Relaxed surfaces of BaTb2O4 (Cmcm)

Miller indices refer to the conventional cell with roughly a = 3.5 Å, b = 11.2 Å, c = 11.5 Å. A slab's termination, or an adsorbate's site, needn't be the most stable one. Unless it was free, the lattice is the bulk crystal's, which may come from another functional.

A (130) slab (10 Ba, 40 O and 20 Tb atoms), relaxed in r2SCAN:
70
Lattice="7.6755 0 0 0 11.4719 0 0 0 27.7129" pbc="T T F"
Ba 3.201 2.868 7.878
O 5.78 2.868 7.913
O 1.021 1.143 8.344
O 1.021 4.592 8.344
Tb 6.469 0.886 8.603
Tb 6.469 4.85 8.603
O 4.142 0.079 8.934
O 4.142 5.657 8.934
Tb 1.901 6.463 9.111
Tb 1.901 10.744 9.111
O 7.32 6.882 9.35
O 2.658 8.604 9.257
Ba 5.286 8.604 9.278
O 7.32 10.326 9.35
O 3.515 2.868 10.441
Ba 0.951 2.868 10.466
O 6.401 1.214 10.761
O 6.401 4.522 10.761
Tb 4.173 0.833 11.06
Tb 4.173 4.903 11.06
O 1.897 5.798 11.28
O 1.897 11.41 11.28
Tb 7.249 6.58 11.563
Tb 7.249 10.628 11.563
O 5.062 6.922 11.868
O 5.062 10.286 11.868
Ba 2.917 8.604 12.049
O 0.302 8.604 12.105
Ba 6.281 2.868 13.038
O 1.22 2.868 13.051
O 4.074 1.193 13.348
O 4.074 4.543 13.348
Tb 1.864 0.807 13.613
Tb 1.864 4.929 13.613
O 7.252 0 13.856
O 7.252 5.736 13.856
Tb 4.964 6.543 14.1
Tb 4.964 10.665 14.1
O 2.754 6.929 14.365
O 2.754 10.279 14.365
Ba 0.546 8.604 14.675
O 5.608 8.604 14.662
O 6.526 2.868 15.608
Ba 3.911 2.868 15.664
O 1.766 1.186 15.845
O 1.766 4.55 15.845
Tb 7.254 0.844 16.15
Tb 7.254 4.892 16.15
O 4.93 0.062 16.433
O 4.93 5.674 16.433
Tb 2.655 6.569 16.653
Tb 2.655 10.639 16.653
O 0.426 6.95 16.952
O 0.426 10.258 16.952
Ba 5.877 8.604 17.247
O 3.312 8.604 17.272
O 7.184 1.146 18.363
Ba 1.542 2.868 18.435
O 7.184 4.59 18.363
O 4.169 2.868 18.456
Tb 4.926 0.727 18.602
Tb 4.926 5.009 18.602
O 2.686 5.815 18.779
O 2.686 11.393 18.779
Tb 0.359 6.622 19.11
Tb 0.359 10.586 19.11
O 5.807 6.879 19.369
O 5.807 10.328 19.369
O 1.048 8.604 19.8
Ba 3.627 8.604 19.835

A (001) slab (2 Ba, 8 O and 4 Tb atoms), relaxed in r2SCAN with the first 5 atoms held:
14
Lattice="3.4411 0 0 1.7206 5.6807 0 0 0 25.5817" pbc="T T F"
O 3.441 0.659 11.946
Ba 3.441 4.398 11.946
O 1.721 2.961 13.636
Tb 3.441 1.521 13.999
O 1.721 0 14.814
O 3.441 2.808 7.975
Tb 1.721 4.015 8.425
O 3.441 5.596 9.228
Tb 3.441 1.427 9.85
O 1.721 2.922 10.267
Tb 1.721 4.171 15.637
O 3.441 2.707 16.039
O 1.721 5.229 17.53
Ba 1.721 1.205 17.635

A (132) slab (10 Ba, 40 O and 20 Tb atoms), relaxed in r2SCAN:
70
Lattice="7.6755 0 0 -3.0473 12.5519 0 0 0 27.0817" pbc="T T F"
O 6.101 1.848 8.032
O 2.861 6.26 8.446
Ba 5.231 6.316 8.486
Tb 4.059 2.214 8.585
Tb 1.953 8.165 8.949
O 1.083 10.222 8.948
O -0.269 7.677 8.987
Ba 3.332 11.87 8.989
O 4.273 8.94 9.081
Tb -1.131 9.817 9.118
O 1.823 2.638 9.236
O -1.802 11.874 9.293
Tb -0.375 3.08 9.463
O 4.954 3.603 9.901
O 4.079 0.828 10.193
O 0.099 4.943 10.627
Ba 2.714 4.983 10.627
Tb 1.835 0.905 10.671
O 7.234 1.682 11.199
O 5.072 6.64 11.223
Tb -0.392 7.06 11.159
O 1.908 7.897 11.208
O -1.23 9.251 11.238
Tb 4.21 8.823 11.349
O 3.543 10.941 11.526
Ba 1.002 10.925 11.565
Tb 4.918 2.312 11.845
O 2.755 2.439 12.268
O -1.282 12.242 12.619
Tb 4.18 12.517 12.953
Ba 0.523 3.89 13.088
O 5.61 3.912 13.166
Tb 4.923 6.016 13.392
O 4.937 0.592 13.541
O 2.728 5.562 13.515
O -0.424 6.868 13.541
O 4.1 8.173 13.567
Tb 1.905 7.719 13.69
O 1.218 9.824 13.916
Ba -1.371 9.846 13.994
Tb 2.648 1.218 14.128
O 0.435 1.493 14.463
O 4.072 11.296 14.814
Tb 1.909 11.423 15.237
Ba 5.825 2.811 15.517
O 3.285 2.794 15.555
Tb 2.618 4.912 15.733
O 0.382 4.484 15.843
O 4.92 5.839 15.873
Tb -0.455 6.675 15.923
O 1.755 7.095 15.859
O -0.407 12.053 15.883
Tb 0.364 0.278 16.411
O -0.947 8.792 16.455
Ba 4.114 8.753 16.455
O 5.796 0.356 16.889
O 1.874 10.132 17.18
Tb -0.473 10.655 17.619
O 0.955 1.861 17.789
O -2.671 11.098 17.846
Tb 0.283 3.918 17.964
O 2.555 4.795 18.001
Ba 3.495 1.865 18.092
O 5.744 3.514 18.134
Tb 4.874 5.57 18.132
O -0.579 6.058 18.094
Tb 2.769 11.521 18.496
Ba 1.597 7.419 18.596
O 3.966 7.475 18.636
O 0.727 11.888 19.05

A (021) slab (12 Ba, 48 O and 24 Tb atoms), relaxed in r2SCAN:
84
Lattice="6.8823 0 0 1.7206 12.8014 0 0 0 31.0723" pbc="T T F"
O 6.887 1.895 8.237
Ba 5.16 11.249 8.248
Ba 1.716 12.192 8.222
O 3.522 9.285 8.423
O 6.791 9.278 8.424
Tb 1.717 8.547 9.452
Tb 1.611 2.353 9.65
Tb 5.276 2.379 9.637
Tb 5.15 8.27 9.589
O 1.835 0.018 9.676
O 5.047 0.042 9.677
O 1.702 4.607 9.805
O 5.184 4.667 9.802
O 3.403 7.35 10.818
O 6.911 7.37 10.834
O 5.159 10.12 10.785
O 1.716 10.227 10.77
O 3.453 2.69 11.01
O 6.877 2.668 11.08
Tb 3.433 5.042 11.053
Tb 6.896 5.123 11.078
Tb 3.452 11.467 11.518
Tb 6.867 11.474 11.516
O 1.719 12.54 12.64
O 5.159 12.53 12.671
O 1.717 5.133 12.938
O 5.168 5.14 12.942
Ba 1.727 8.152 12.912
Ba 5.164 8.174 13.002
Ba 1.733 1.856 13.118
Ba 5.149 1.858 13.111
O 3.441 10.26 13.496
O 6.881 10.263 13.494
Tb 3.442 5.021 14.609
Tb 6.883 5.003 14.637
Tb 1.719 11.28 14.575
Tb 5.161 11.285 14.586
O 3.44 2.803 14.81
O 6.883 2.78 14.8
O 3.443 7.321 14.924
O 6.88 7.315 14.927
O 3.443 12.704 15.534
O 6.88 12.701 15.538
O 1.722 5.289 16.146
O 5.16 5.284 16.148
O 1.72 9.825 16.273
O 5.163 9.801 16.262
Tb 1.72 7.602 16.435
Tb 3.442 1.32 16.487
Tb 6.884 1.324 16.497
Tb 5.161 7.583 16.463
O 1.722 2.342 17.578
O 5.162 2.344 17.576
Ba 3.454 10.747 17.961
Ba 6.87 10.749 17.954
Ba 3.439 4.43 18.07
O 3.435 7.464 18.13
O 6.886 7.471 18.134
Ba 6.876 4.452 18.161
O 3.444 0.074 18.401
O 6.883 0.065 18.433
Tb 1.736 1.131 19.556
Tb 5.151 1.138 19.554
Tb 1.707 7.481 19.994
Tb 5.169 7.563 20.019
O 1.726 9.936 19.992
O 5.15 9.914 20.062
O 1.692 5.235 20.238
O 6.887 2.377 20.302
O 3.443 2.484 20.287
O 5.2 5.254 20.255
O 3.419 7.938 21.27
O 6.901 7.997 21.267
Tb 3.327 10.226 21.435
Tb 6.991 10.251 21.423
O 3.556 12.562 21.395
O 6.768 12.586 21.397
Tb 3.453 4.334 21.484
Tb 6.886 4.057 21.62
O 1.812 3.326 22.648
O 5.081 3.32 22.649
Ba 6.887 0.413 22.85
Ba 3.443 1.355 22.825
O 1.716 10.71 22.835

A (111) slab (16 Ba, 64 O and 32 Tb atoms), relaxed in r2SCAN:
112
Lattice="11.8711 0 0 0.9975 11.9353 0 0 0 28.4621" pbc="T T F"
O 8.19 9.588 8.383
O 2.338 9.835 8.402
O 5.498 5.314 8.452
O 8.585 3.859 8.593
O 5.91 1.721 8.747
O 2.433 3.661 8.656
Ba 6.401 7.66 8.7
Tb 7.184 11.484 8.746
O 11.577 1.795 8.785
Tb 1.159 11.603 8.823
Ba 0.913 7.879 9.033
Tb 6.593 3.737 9.427
Tb 3.584 5.35 9.424
Ba 3.489 1.581 9.684
Tb 0.605 3.556 9.733
Tb 9.42 5.472 9.686
O 11.334 10.621 9.729
O 5.424 10.716 9.714
Ba 9.195 1.607 9.75
O 10.401 7.468 9.775
O 4.119 7.553 9.842
Tb 9.373 9.447 10.19
Tb 3.489 9.647 10.277
O 1.498 5.576 10.561
O 8.257 11.458 10.594
O 7.584 5.608 10.678
O 2.254 11.573 10.664
O 4.376 4.179 11.144
O 10.396 4.198 11.165
O 1.585 8.84 11.444
O 7.309 2.837 11.549
O 7.544 8.777 11.472
O 1.361 2.775 11.586
Tb 6.376 10.778 11.838
Tb 12.222 10.789 11.864
O 4.595 0.938 11.989
O 10.464 0.957 11.992
Ba 5.655 6.89 12.116
Ba 11.618 6.861 12.223
Tb 2.453 4.644 12.484
Tb 8.368 4.579 12.618
O 4.443 9.704 12.637
Tb 5.431 2.852 12.736
O 10.378 9.65 12.726
Tb 11.313 2.806 12.863
Ba 2.235 0.62 13.008
Ba 8.137 0.602 13.058
O 3.322 6.537 13.232
O 9.274 6.516 13.241
Tb 2.518 8.607 13.493
Tb 8.447 8.571 13.51
O 0.597 4.626 13.755
O 6.513 4.621 13.789
O 1.33 10.563 13.873
O 7.297 10.563 13.881
O 3.425 3.261 14.21
O 9.395 3.222 14.252
O 6.52 7.855 14.581
O 12.486 7.855 14.589
O 0.351 1.857 14.707
O 6.306 1.861 14.673
Tb 5.37 9.847 14.953
Tb 11.299 9.811 14.969
O 4.543 11.902 15.221
O 10.495 11.881 15.23
Ba 4.682 5.88 15.404
Ba 10.584 5.862 15.454
Tb 1.507 3.677 15.599
Tb 7.388 3.631 15.726
O 3.438 8.768 15.736
Tb 4.451 1.903 15.844
O 9.373 8.714 15.825
Tb 10.366 1.839 15.978
Ba 2.198 11.557 16.239
Ba 8.162 11.528 16.346
O 2.355 5.526 16.471
O 8.225 5.544 16.473
Tb 1.595 7.629 16.598
Tb 7.44 7.64 16.624
O 5.51 3.646 16.913
O 11.458 3.708 16.877
O 6.272 9.641 16.99
O 12.232 9.578 17.018
O 2.423 2.284 17.297
O 8.443 2.303 17.318
O 5.236 0.875 17.784
O 11.562 6.845 17.798
O 11.321 0.907 17.901
O 5.56 6.96 17.868
Tb 10.328 8.771 18.185
Tb 4.444 8.971 18.272
O 9.698 10.865 18.62
Tb 0.343 2.926 18.729
Ba 3.624 4.875 18.712
O 8.393 7.702 18.748
O 2.483 7.797 18.733
O 3.416 10.95 18.687
Tb 3.4 1.011 18.776
Ba 9.33 4.901 18.778
Tb 9.235 1.132 19.038
Tb 6.226 2.746 19.035
Ba 1.033 10.539 19.43
Tb 0.787 6.815 19.639
O 1.242 4.687 19.677
O 6.91 4.762 19.715
Tb 6.633 6.934 19.716
O 10.386 2.822 19.806
Ba 7.416 10.758 19.763
O 4.234 2.624 19.869
O 7.321 1.169 20.01
O 11.479 8.583 20.06
O 5.627 8.83 20.079

A (131) slab (10 Ba, 40 O and 20 Tb atoms), relaxed in r2SCAN with the first 27 atoms held:
70
Lattice="7.6755 0 0 2.3141 11.7512 0 0 0 28.0726" pbc="T T F"
O 7.252 3.668 11.916
Tb 4.969 4.409 12.337
O 2.746 4.697 12.714
Ba 3.988 0.503 12.939
O 4.082 10.537 12.873
O 6.582 0.496 12.97
Tb 9.535 10.117 13.092
Tb 4.969 8.418 13.227
O 7.252 9.267 13.159
O 5.607 6.288 13.349
Ba 8.201 6.281 13.38
O 2.746 7.997 13.446
O 1.768 2.086 13.605
Tb 7.22 2.375 13.982
O 4.937 3.116 14.403
Tb 2.655 3.857 14.824
O 8.107 4.145 15.2
O 9.443 9.986 15.359
Ba 3.988 11.702 15.425
O 6.582 11.695 15.457
O 4.937 8.715 15.646
Tb 7.22 9.565 15.578
Tb 2.655 7.866 15.714
O 3.293 5.736 15.835
Ba 5.887 5.729 15.867
O 8.107 7.445 15.933
O 7.129 1.534 16.091
Ba 0.895 1.673 7.92
O 3.475 1.666 7.952
O 8.722 11.681 8.02
Ba 5.179 7.775 8.209
Tb 6.501 11.354 8.233
O 2.828 7.695 8.262
O 4.25 10.426 8.349
Tb 1.91 9.653 8.385
O 7.36 9.187 8.508
O 6.386 3.226 8.742
Tb 4.165 3.437 9.055
O 1.817 4.095 9.602
Tb 7.313 4.81 9.959
O 5.051 5.263 10.2
O 1.228 1.061 10.417
O 6.419 11.154 10.412
Ba 6.348 1.074 10.461
Tb 4.189 10.692 10.601
Ba 2.831 6.783 10.666
O 9.558 9.829 10.65
O 7.905 6.827 10.767
Tb 7.275 8.953 10.753
O 5.081 8.556 10.928
O 4.119 2.629 11.089
Tb 1.894 2.895 11.491
Tb 4.951 1.801 16.407
O 2.631 2.492 16.901
Tb 8.062 3.363 17.333
O 5.805 3.6 17.728
O 7.156 9.434 17.783
Tb 4.927 8.967 17.941
O 2.675 8.209 17.969
Tb 8.013 7.321 18.113
Ba 9.326 11.04 18.081
O 4.267 11.107 18.194
O 8.663 5.247 18.294
O 5.801 6.982 18.325
O 4.914 0.939 18.494
Ba 3.521 5.277 18.558
Tb 2.586 1.408 18.887
O 8.031 1.925 19.092
Tb 5.775 2.524 19.565
O 3.731 2.992 19.996

A (011) slab (6 Ba, 24 O and 12 Tb atoms), relaxed in r2SCAN with the first 18 atoms held:
42
Lattice="3.4411 0 0 0 16.1458 0 0 0 28.0807" pbc="T T F"
O 0 6.421 11.661
O 1.721 0.999 11.936
O 1.721 9.242 12.108
Ba 0 14.933 12.105
Tb 0 2.27 12.704
O 1.721 3.919 13.212
O 0 11.992 13.212
Tb 0 5.568 13.719
Ba 0 9.052 14.318
O 1.721 14.743 14.315
O 1.721 6.84 14.487
O 0 1.418 14.762
Tb 1.721 12.484 14.866
Tb 0 15.498 15.594
O 1.721 10.418 15.698
O 0 4.996 15.973
Ba 1.721 2.784 16.141
O 0 13.239 16.144
O 0 12.995 8
Ba 1.721 10.692 8.343
Tb 1.721 14.176 8.729
O 0 15.991 9.247
O 1.721 8.27 9.327
Tb 1.721 1.377 9.81
O 0 2.804 10.205
O 0 10.792 10.228
Ba 1.721 5.197 10.37
O 1.721 13.502 10.703
Tb 0 8.497 10.77
Tb 1.721 11.452 11.713
Tb 1.721 6.264 16.878
O 1.721 15.819 16.942
O 0 7.95 17.197
Tb 1.721 9.717 17.737
O 0 1.967 18.035
O 0 10.871 18.431
Ba 1.721 13.387 18.437
O 1.721 4.842 18.518
Tb 1.721 0.585 19.016
O 0 15.233 19.332
Tb 0 3.589 19.461
O 1.721 2.463 20.274

A (023) slab (16 Ba, 64 O and 32 Tb atoms), relaxed in r2SCAN:
112
Lattice="6.8823 0 0 1.7206 20.5436 0 0 0 28.4889" pbc="T T F"
O 6.894 4.381 8.392
O 1.705 7.49 8.531
O 5.188 7.495 8.526
O 6.885 10.545 8.654
O 3.439 10.497 8.77
O 3.439 14.469 8.801
O 6.884 14.471 8.803
Ba 1.727 12.114 9.175
Ba 5.155 12.103 9.177
Tb 1.602 5.524 9.422
Tb 5.292 5.525 9.406
Tb 3.446 8.488 9.384
Tb 6.888 8.587 9.362
Tb 1.72 15.595 9.438
Tb 5.162 15.576 9.432
Ba 6.884 2.196 9.489
O 6.895 17.446 9.546
O 3.427 17.445 9.55
Ba 3.44 1.959 9.696
Tb 5.161 18.912 9.848
Tb 1.72 18.979 9.824
O 3.466 20.441 9.931
O 6.857 20.442 9.935
O 3.451 6.296 10.535
O 1.793 3.493 10.641
O 5.089 3.496 10.625
O 6.883 6.37 10.61
O 1.707 9.219 11.226
O 5.175 9.221 11.222
O 3.441 12.37 11.593
O 6.882 12.358 11.59
O 1.719 15.273 11.557
O 5.163 15.276 11.553
O 1.721 18.997 11.939
O 5.16 18.978 11.96
Tb 3.441 10.226 12.407
Tb 6.882 10.212 12.442
Tb 3.435 20.401 12.54
Tb 6.888 20.397 12.542
O 3.442 1.489 12.568
O 6.881 1.497 12.648
Ba 5.145 6.856 12.649
Ba 1.736 6.85 12.669
Tb 1.718 13.308 12.683
Tb 5.164 13.309 12.682
Tb 1.722 3.27 12.839
Tb 5.161 3.274 12.829
Ba 3.44 16.798 12.753
Ba 6.883 16.807 12.765
O 6.882 4.627 13.325
O 3.442 4.624 13.351
O 1.724 11.226 13.655
O 5.158 11.229 13.654
O 3.444 8.419 13.895
O 6.88 8.397 13.895
O 3.441 14.14 14.244
O 6.882 14.134 14.245
O 3.444 19.877 14.593
O 6.88 19.856 14.594
O 1.717 17.049 14.834
O 5.165 17.046 14.835
O 5.161 3.108 15.138
O 1.721 3.104 15.164
Tb 3.442 4.458 15.66
Tb 6.881 4.461 15.65
Ba 3.44 11.468 15.724
Ba 6.884 11.477 15.736
Ba 3.458 0.876 15.84
Ba 6.867 0.881 15.82
O 1.722 6.235 15.841
Tb 1.723 14.967 15.806
Tb 5.159 14.966 15.806
O 5.161 6.242 15.921
Tb 3.436 7.878 15.947
Tb 6.889 7.874 15.949
Tb 3.441 18.062 16.047
Tb 6.883 18.049 16.082
O 1.72 9.278 16.55
O 5.163 9.297 16.528
O 1.722 13.002 16.932
O 5.16 12.999 16.936
O 3.441 15.917 16.898
O 6.882 15.905 16.896
O 1.734 19.056 17.263
O 5.149 19.054 17.267
O 6.81 4.238 17.848
O 1.72 1.361 17.879
O 3.513 4.236 17.864
O 5.152 1.435 17.954
O 3.467 7.833 18.554
O 6.858 7.834 18.558
Tb 5.162 9.363 18.641
Tb 1.721 9.296 18.664
Ba 5.163 5.772 18.792
O 3.428 10.828 18.943
O 6.897 10.83 18.939
Ba 1.719 5.535 18.999
Tb 3.311 2.206 19.083
Tb 7.001 2.207 19.067
Tb 1.721 12.68 19.051
Tb 5.161 12.699 19.057
Tb 3.435 19.688 19.127
Tb 6.878 19.787 19.105
Ba 1.714 16.161 19.313
Ba 5.168 16.172 19.312
O 3.439 13.804 19.686
O 6.884 13.806 19.688
O 6.884 17.778 19.719
O 3.439 17.73 19.835
O 3.415 0.236 19.963
O 6.898 0.241 19.958
O 1.709 3.35 20.097

A (112) slab (8 Ba, 32 O and 16 Tb atoms), relaxed in r2SCAN:
56
Lattice="5.9356 0 0 1.995 13.2284 0 0 0 27.2707" pbc="T T F"
O 3.31 10.283 8.101
Ba 2.007 8.099 8.224
Tb 1.065 3.949 8.278
O 2.217 5.489 9.014
O 5.646 7.982 9.039
Tb 2.189 11.943 8.952
O 5.692 0.83 9.308
O 2.178 2.681 9.443
O 5.463 4.077 9.659
O 6.349 11.054 9.716
Tb 4.55 9.678 9.832
Ba 3.276 0.313 10.393
Tb 3.421 4.334 10.639
O 3.269 11.495 10.74
O 2.632 8.619 10.796
Tb 0.36 2.28 10.884
Ba 6.497 6.56 10.969
Tb 7.336 10.434 11.723
O 4.197 5.937 11.922
O 1.611 3.919 11.993
O 4.368 2.454 12.13
O 5.431 9.171 12.279
O 1.349 0.996 12.426
O 6.517 12.406 12.406
Tb 3.48 7.89 12.752
Ba 4.214 11.784 13.382
Tb 2.508 2.649 13.553
O 2.355 9.707 13.615
Tb 5.373 0.74 13.717
O 1.586 6.911 13.656
Ba 5.662 4.833 13.889
Tb 6.396 8.728 14.518
O 0.597 2.393 14.844
O 3.359 4.212 14.865
O 4.445 7.447 14.991
O 3.513 0.935 15.141
O 5.679 10.681 15.349
O 2.33 12.699 15.278
Tb 2.54 6.184 15.548
Ba 3.379 10.057 16.302
Tb 1.585 1.11 16.387
O 6.607 5.122 16.53
O 1.308 7.998 16.475
Tb 6.455 12.284 16.631
Ba 4.605 3.076 16.878
Tb 5.326 6.94 17.438
O 3.527 5.563 17.555
O 4.413 12.54 17.612
O 5.703 0.708 17.827
O 2.189 2.56 17.962
O 4.23 8.636 18.231
Tb 1.751 4.675 18.319
O 1.723 11.128 18.256
Ba 1.934 8.519 19.047
Tb 2.875 12.669 18.993
O 6.566 6.334 19.17

A (110) slab (8 Ba, 32 O and 16 Tb atoms), relaxed in r2SCAN with the first 18 atoms held:
56
Lattice="5.9356 0 0 0 11.4719 0 0 0 28.5917" pbc="T T F"
Ba 3.211 2.868 12.277
O 4.439 0 12.649
O 4.439 5.736 12.649
Ba 5.667 8.604 13.021
O 1.338 1.178 13.508
O 1.338 4.558 13.508
Tb 2.485 6.55 13.855
Tb 2.485 10.657 13.855
O 3.31 8.604 14.105
O 4.571 2.868 14.487
Tb 5.396 0.815 14.737
Tb 5.396 4.921 14.737
O 0.608 6.914 15.084
O 0.608 10.294 15.084
Ba 2.214 2.868 15.571
O 3.442 0 15.943
O 3.442 5.736 15.943
Ba 4.67 8.604 16.314
O 1.642 2.868 7.667
Tb 1.241 0.817 8.397
Tb 1.241 4.919 8.397
O 2.289 6.747 8.556
O 2.289 10.461 8.556
Ba 4.115 2.868 8.967
Ba 0.74 8.604 9.409
O 5.34 0.316 9.488
O 5.34 5.42 9.488
O 2.296 1.253 10.223
O 2.296 4.483 10.223
Tb 3.457 6.542 10.411
Tb 3.457 10.665 10.411
O 4.342 8.604 10.592
O 5.52 2.868 11.148
Tb 0.392 0.806 11.525
Tb 0.392 4.93 11.525
O 1.612 6.905 11.763
O 1.612 10.302 11.763
O 0.334 1.169 16.828
O 0.334 4.566 16.828
Tb 1.553 6.542 17.066
Tb 1.553 10.666 17.066
O 2.361 8.604 17.443
O 3.539 2.868 18
Tb 4.424 0.806 18.18
Tb 4.424 4.929 18.18
O 5.585 6.989 18.369
O 5.585 10.219 18.369
O 2.541 6.052 19.104
O 2.541 11.156 19.104
Ba 1.205 2.868 19.183
Ba 3.766 8.604 19.625
O 5.592 1.011 20.036
O 5.592 4.725 20.036
Tb 0.705 6.552 20.194
Tb 0.705 10.655 20.194
O 0.304 8.604 20.924
